Relaxed structures from a DFT study of the Si vacancy on Si-terminated I4/mmm Pt2Si(001)

They can include metastable forms and reference structures, such as a clean host or a free molecule. Learned potentials proposed many of the starting structures, and made any amorphous part.

A slab (Pt48Si31), relaxed in r2SCAN with the first 32 atoms held:
79
Lattice="7.8876 -7.8876 0 7.8876 7.8876 0 0 0 24" pbc="T T F"
Si 5.916 -5.916 6.5
Si 1.972 -1.972 6.5
Si 5.916 -1.972 6.5
Si 9.86 -1.972 6.5
Si 1.972 1.972 6.5
Si 5.916 1.972 6.5
Si 9.86 1.972 6.5
Si 5.916 5.916 6.5
Pt 7.888 -5.916 7.99
Pt 5.916 -3.944 7.99
Pt 9.86 -3.944 7.99
Pt 3.944 -1.972 7.99
Pt 7.888 -1.972 7.99
Pt 11.831 -1.972 7.99
Pt 1.972 0 7.99
Pt 5.916 0 7.99
Pt 9.86 0 7.99
Pt 13.803 0 7.99
Pt 3.944 1.972 7.99
Pt 7.888 1.972 7.99
Pt 11.831 1.972 7.99
Pt 5.916 3.944 7.99
Pt 9.86 3.944 7.99
Pt 7.888 5.916 7.99
Si 3.944 -3.944 9.48
Si 7.888 -3.944 9.48
Si 0 0 9.48
Si 3.944 0 9.48
Si 7.888 0 9.48
Si 11.831 0 9.48
Si 3.944 3.944 9.48
Si 7.888 3.944 9.48
Pt 7.888 -5.915 10.963
Pt 5.915 -3.946 10.996
Pt 9.861 -3.945 10.996
Pt 3.942 -1.973 10.996
Pt 7.888 -1.972 10.996
Pt 11.833 -1.973 10.996
Pt 1.972 0 10.963
Pt 5.915 0 10.996
Pt 9.86 0 10.996
Pt 13.803 0 10.963
Pt 3.942 1.973 10.996
Pt 7.888 1.972 10.996
Pt 11.833 1.973 10.996
Pt 5.915 3.945 10.996
Pt 9.861 3.945 10.996
Pt 7.888 5.915 10.963
Si 5.938 -5.938 12.488
Si 1.95 -1.95 12.488
Si 5.921 -1.966 12.488
Si 9.854 -1.966 12.488
Si 1.95 1.95 12.488
Si 5.921 1.966 12.488
Si 9.854 1.966 12.488
Si 5.938 5.938 12.488
Pt 7.888 -5.965 13.947
Pt 1.923 0 13.947
Pt 13.852 0 13.947
Pt 7.888 5.965 13.947
Pt 5.913 -3.95 13.97
Pt 9.862 -3.95 13.97
Pt 3.938 -1.974 13.97
Pt 7.888 -1.984 14.008
Pt 11.837 -1.974 13.97
Pt 5.903 0 14.008
Pt 9.872 0 14.008
Pt 3.938 1.974 13.97
Pt 7.888 1.984 14.008
Pt 11.837 1.974 13.97
Pt 5.913 3.95 13.97
Pt 9.862 3.95 13.97
Si 7.888 -4.05 15.303
Si 3.944 -3.944 15.343
Si 3.837 0 15.303
Si 11.938 0 15.303
Si 3.944 3.944 15.343
Si 7.888 4.05 15.303
Si 7.888 0 15.36

A slab (Pt48Si31), relaxed in r2SCAN with the first 32 atoms held:
79
Lattice="7.8876 -7.8876 0 7.8876 7.8876 0 0 0 24" pbc="T T F"
Si 5.916 -5.916 6.5
Si 1.972 -1.972 6.5
Si 5.916 -1.972 6.5
Si 9.86 -1.972 6.5
Si 1.972 1.972 6.5
Si 5.916 1.972 6.5
Si 9.86 1.972 6.5
Si 5.916 5.916 6.5
Pt 7.888 -5.916 7.99
Pt 5.916 -3.944 7.99
Pt 9.86 -3.944 7.99
Pt 3.944 -1.972 7.99
Pt 7.888 -1.972 7.99
Pt 11.831 -1.972 7.99
Pt 1.972 0 7.99
Pt 5.916 0 7.99
Pt 9.86 0 7.99
Pt 13.803 0 7.99
Pt 3.944 1.972 7.99
Pt 7.888 1.972 7.99
Pt 11.831 1.972 7.99
Pt 5.916 3.944 7.99
Pt 9.86 3.944 7.99
Pt 7.888 5.916 7.99
Si 3.944 -3.944 9.48
Si 7.888 -3.944 9.48
Si 0 0 9.48
Si 3.944 0 9.48
Si 7.888 0 9.48
Si 11.831 0 9.48
Si 3.944 3.944 9.48
Si 7.888 3.944 9.48
Pt 7.881 -5.912 10.964
Pt 5.911 -3.948 10.998
Pt 9.859 -3.942 10.995
Pt 3.946 -1.969 10.98
Pt 7.886 -1.975 11
Pt 11.833 -1.975 11.001
Pt 1.972 0.015 10.962
Pt 5.917 0.002 10.972
Pt 9.86 -0.007 11
Pt 13.802 0.002 10.973
Pt 3.95 1.976 10.963
Pt 7.886 1.972 11.002
Pt 11.834 1.972 11.002
Pt 5.92 3.939 10.998
Pt 9.859 3.947 10.986
Pt 7.885 5.919 10.98
Si 5.91 -1.96 12.487
Si 9.859 -1.973 12.5
Si 13.809 -1.96 12.488
Si 1.971 -1.918 12.473
Si 5.904 1.95 12.499
Si 9.86 1.947 12.482
Si 1.972 1.971 12.473
Si 13.814 1.95 12.5
Pt 7.894 -5.984 13.924
Pt 5.876 -0.016 13.947
Pt 13.843 -0.016 13.948
Pt 3.937 1.903 13.923
Pt 9.858 3.944 13.919
Pt 9.859 -3.973 13.962
Pt 5.893 -3.943 13.963
Pt 7.885 -2.007 13.99
Pt 11.834 -2.007 13.991
Pt 3.927 -1.916 13.993
Pt 1.971 -0.002 13.972
Pt 9.86 -0.014 14.018
Pt 7.891 1.977 13.985
Pt 11.828 1.979 13.987
Pt 5.936 3.944 13.963
Pt 7.903 5.97 13.998
Si 7.877 -4.073 15.276
Si 3.914 -3.87 15.327
Si 7.796 -0.016 15.287
Si 11.923 -0.015 15.287
Si 3.953 3.814 15.275
Si 7.914 4.012 15.328
Si 1.971 -1.613 15.718
